Relaxed structures: R3m NiS(10-11) on R-3m CaGa2As2(10-14)

4 cells of NiS(10-11) on 3 of CaGa2As2(10-14), with [1-210] along [20-2-1]; the film is strained by +1.9% and +0.1% in the plane and −0.8% along its normal. The learned potential PET-MAD placed the film on the substrate, for up to three pairs of terminations. DFT then relaxed up to 6 Å on each side of the interface, with the rest of the substrate held and the rest of the film rigid, and the same atoms of each slab alone.

The interface (48 As, 24 Ca, 48 Ga, 48 Ni and 48 S atoms), relaxed in r2SCAN+rVV10:
216
Lattice="0 9.4823 0 -11.9283 0 0 0 0 48" pbc="T T F"
Ga -9.941 3.596 6.895
Ga -5.965 3.596 6.895
Ga -1.989 3.596 6.895
As -7.953 5.048 6.877
As -3.977 5.048 6.877
As -0.001 5.048 6.877
Ca -9.944 7.285 7.035
Ca -5.968 7.285 7.035
Ca -1.992 7.285 7.035
As -7.954 9.4 6.995
As -3.978 9.4 6.995
As -0.002 9.4 6.995
Ga -9.941 1.243 7.562
Ga -5.965 1.243 7.562
Ga -1.989 1.243 7.562
Ga -11.926 5.274 9.453
Ga -7.949 5.274 9.453
Ga -3.973 5.274 9.453
As -9.938 6.713 9.949
As -5.962 6.713 9.949
As -1.986 6.713 9.949
Ca -7.952 8.961 9.987
Ca -3.976 8.961 9.987
Ca 0 8.961 9.987
As -9.939 1.693 10.098
As -5.963 1.693 10.098
As -1.987 1.693 10.098
Ga -7.951 3.135 10.61
Ga -3.975 3.135 10.61
Ga 0.001 3.135 10.61
Ga -9.94 6.947 12.441
Ga -5.964 6.947 12.441
Ga -1.988 6.947 12.441
Ca -9.94 1.146 13.028
Ca -5.964 1.146 13.028
Ca -1.988 1.146 13.028
As -7.952 8.395 12.952
As -3.976 8.395 12.952
As 0 8.395 12.952
As -7.952 3.379 13.104
As -3.976 3.379 13.104
As 0 3.379 13.104
Ga -9.94 4.827 13.614
Ga -5.964 4.827 13.614
Ga -1.988 4.827 13.614
Ga -7.952 8.614 15.454
Ga -3.976 8.614 15.454
Ga 0 8.614 15.454
As -9.94 0.58 15.965
As -5.964 0.58 15.965
As -1.988 0.58 15.965
Ca -7.952 2.813 16.041
Ca -3.976 2.813 16.041
Ca 0 2.813 16.041
As -9.94 5.047 16.116
As -5.964 5.047 16.116
As -1.988 5.047 16.116
Ga -7.952 6.494 16.627
Ga -3.976 6.494 16.627
Ga 0 6.494 16.627
Ga -9.94 0.799 18.467
Ga -5.964 0.799 18.467
Ga -1.988 0.799 18.467
As -7.952 2.247 18.977
As -3.976 2.247 18.977
As 0 2.247 18.977
Ca -9.94 4.481 19.053
Ca -5.964 4.481 19.053
Ca -1.988 4.481 19.053
As -7.952 6.714 19.129
As -3.976 6.714 19.129
As 0 6.714 19.129
Ga -9.94 8.162 19.64
Ga -5.964 8.162 19.64
Ga -1.988 8.162 19.64
Ga -7.952 2.467 21.48
Ga -3.976 2.467 21.48
Ga 0 2.467 21.48
As -9.94 3.914 21.99
As -5.964 3.914 21.99
As -1.988 3.914 21.99
Ca -7.952 6.148 22.066
Ca -3.976 6.148 22.066
Ca 0 6.148 22.066
As -9.94 8.381 22.142
As -5.964 8.381 22.142
As -1.988 8.381 22.142
Ga -7.952 0.346 22.653
Ga -3.976 0.346 22.653
Ga 0 0.346 22.653
Ga -9.929 4.154 24.503
Ga -5.943 4.185 24.49
Ga -1.995 4.181 24.499
As -11.902 5.614 24.988
As -7.953 5.609 25.016
As -3.956 0.545 25.101
As -11.926 0.602 25.142
As -7.946 0.58 25.104
As -3.97 5.614 25.081
Ca -9.932 7.925 25.113
Ca -5.987 7.849 25.191
Ca -1.944 7.84 25.179
Ga -5.944 1.974 25.487
Ga -9.918 1.992 25.638
Ga -2.001 2.005 25.59
Ga -0.021 5.85 27.512
Ga -7.898 5.837 27.555
Ga -3.982 5.889 27.674
As -5.918 2.086 27.888
As -2.004 2.172 28.029
As -9.926 7.189 27.97
As -6.034 7.333 28.123
As -1.893 7.284 28.112
As -9.867 2.214 28.155
Ca -3.943 9.457 28.245
Ga -0.022 3.597 28.327
Ga -7.804 3.577 28.401
Ga -4.03 3.561 28.595
Ca -11.834 0.146 29.049
Ca -7.926 0.374 29.513
S -9.847 7.921 30.152
Ni -5.859 7.719 30.403
Ni -10.504 3.08 30.49
Ni -1.719 7.762 30.468
S -0.667 3.202 30.631
S -6.874 3.293 30.567
S -3.778 7.978 30.642
Ni -4.759 3.265 30.901
S -9.701 4.675 31.778
S -0.704 6.38 31.834
S -0.804 9.392 31.769
S -9.682 1.573 31.866
S -3.678 1.67 31.868
S -3.636 4.74 31.935
S -6.668 9.452 31.932
S -6.671 6.379 31.966
Ni -10.502 6.691 32.06
Ni -1.552 1.93 32.193
Ni -7.558 1.958 32.24
Ni -1.501 4.411 32.22
Ni -10.607 9.135 32.211
Ni -7.598 4.443 32.285
Ni -4.536 6.676 32.276
Ni -4.528 9.19 32.272
S -9.28 7.914 33.419
S -0.303 3.138 33.544
Ni -9.911 3.169 33.493
S -6.292 3.185 33.544
Ni -3.954 3.187 33.536
Ni -6.982 7.914 33.543
Ni -0.939 7.887 33.49
S -3.286 7.94 33.587
Ni -10.557 6.702 34.727
Ni -7.596 1.947 34.805
Ni -1.62 1.933 34.812
Ni -7.602 4.413 34.824
Ni -1.609 4.396 34.798
Ni -4.61 6.688 34.823
Ni -10.557 9.135 34.786
Ni -4.615 9.15 34.845
S -9.755 4.694 35.149
S -9.749 1.658 35.183
S -3.784 1.656 35.19
S -3.767 4.694 35.204
S -6.776 6.406 35.196
S -0.775 6.393 35.182
S -6.778 9.43 35.203
S -0.782 9.42 35.178
S -6.888 3.166 36.467
S -0.924 3.166 36.467
S -9.87 7.907 36.467
S -3.906 7.907 36.467
Ni -10.57 3.165 36.703
Ni -4.606 3.165 36.703
Ni -7.588 7.906 36.703
Ni -1.624 7.906 36.703
Ni -8.547 1.925 37.609
Ni -2.583 1.925 37.609
Ni -8.547 4.403 37.612
Ni -2.583 4.403 37.612
Ni -11.529 6.666 37.609
Ni -5.565 6.666 37.609
Ni -11.53 9.145 37.612
Ni -5.565 9.145 37.612
S -10.684 1.625 38.285
S -4.72 1.625 38.285
S -10.684 4.706 38.285
S -4.719 4.706 38.285
S -7.702 6.367 38.285
S -1.738 6.367 38.285
S -7.701 9.447 38.285
S -1.737 9.447 38.285
S -7.954 3.162 39.466
S -1.989 3.162 39.466
S -10.936 7.903 39.466
S -4.971 7.903 39.466
Ni -11.6 3.164 39.772
Ni -5.636 3.164 39.772
Ni -8.618 7.906 39.772
Ni -2.654 7.906 39.772
Ni -9.532 1.759 40.217
Ni -3.568 1.759 40.217
Ni -9.532 4.565 40.217
Ni -3.568 4.565 40.217
Ni -6.55 6.5 40.217
Ni -0.586 6.5 40.217
Ni -6.55 9.306 40.217
Ni -0.586 9.306 40.217
S -8.435 0.162 41.185
S -2.471 0.162 41.185
S -11.419 1.425 41.184
S -5.455 1.425 41.184
S -11.417 4.904 41.185
S -5.453 4.904 41.185
S -8.437 6.166 41.184
S -2.472 6.166 41.184

The strained slab of R3m NiS(10-11) alone (48 Ni and 48 S atoms), relaxed in r2SCAN+rVV10:
96
Lattice="0 9.4823 0 -11.9283 0 0 0 0 24" pbc="T T F"
S -6.666 3.169 6.561
S -0.702 3.169 6.561
S -9.648 7.91 6.561
S -3.684 7.91 6.561
Ni -10.941 3.171 7.812
Ni -4.977 3.171 7.812
Ni -7.959 7.913 7.812
Ni -1.995 7.913 7.812
S -9.429 1.653 8.221
S -3.465 1.653 8.221
S -9.428 4.688 8.223
S -3.463 4.688 8.223
S -6.447 6.394 8.221
S -0.483 6.394 8.221
S -6.445 9.43 8.223
S -0.481 9.429 8.223
Ni -7.249 1.949 8.28
Ni -1.284 1.949 8.28
Ni -7.248 4.392 8.279
Ni -1.283 4.391 8.278
Ni -10.231 6.69 8.28
Ni -4.267 6.69 8.28
Ni -10.229 9.133 8.278
Ni -4.265 9.133 8.278
S -6.15 3.17 9.773
S -0.186 3.17 9.773
S -9.132 7.911 9.773
S -3.168 7.911 9.773
Ni -9.72 3.17 9.922
Ni -3.756 3.17 9.922
Ni -6.737 7.911 9.922
Ni -0.773 7.911 9.922
Ni -7.537 1.934 10.953
Ni -1.573 1.934 10.953
Ni -7.537 4.405 10.952
Ni -1.573 4.405 10.952
Ni -10.52 6.675 10.953
Ni -4.555 6.676 10.953
Ni -10.52 9.147 10.952
Ni -4.555 9.147 10.952
S -9.651 1.607 11.512
S -3.686 1.607 11.513
S -9.651 4.732 11.512
S -3.687 4.732 11.512
S -6.669 6.348 11.513
S -0.704 6.348 11.513
S -6.669 9.473 11.512
S -0.705 9.473 11.512
S -6.935 3.171 12.678
S -0.971 3.171 12.678
S -9.918 7.912 12.678
S -3.953 7.912 12.678
Ni -10.618 3.17 12.913
Ni -4.654 3.17 12.913
Ni -7.636 7.911 12.913
Ni -1.672 7.911 12.913
Ni -8.595 1.93 13.819
Ni -2.631 1.93 13.819
Ni -8.595 4.408 13.823
Ni -2.631 4.408 13.823
Ni -11.577 6.671 13.819
Ni -5.613 6.671 13.819
Ni -11.577 9.149 13.823
Ni -5.613 9.149 13.823
S -10.732 1.631 14.496
S -4.768 1.631 14.496
S -10.731 4.711 14.496
S -4.767 4.711 14.496
S -7.75 6.372 14.496
S -1.786 6.372 14.496
S -7.749 9.452 14.496
S -1.785 9.452 14.496
S -8.001 3.167 15.677
S -2.037 3.167 15.677
S -10.983 7.909 15.677
S -5.019 7.909 15.677
Ni -11.648 3.169 15.983
Ni -5.684 3.169 15.983
Ni -8.666 7.911 15.983
Ni -2.702 7.911 15.983
Ni -9.58 1.764 16.428
Ni -3.615 1.764 16.428
Ni -9.58 4.57 16.428
Ni -3.615 4.57 16.428
Ni -6.598 6.505 16.428
Ni -0.633 6.505 16.428
Ni -6.598 9.311 16.428
Ni -0.633 9.311 16.428
S -8.482 0.167 17.396
S -2.518 0.167 17.396
S -11.466 1.43 17.395
S -5.502 1.43 17.395
S -11.464 4.909 17.396
S -5.5 4.909 17.396
S -8.484 6.171 17.395
S -2.52 6.171 17.395
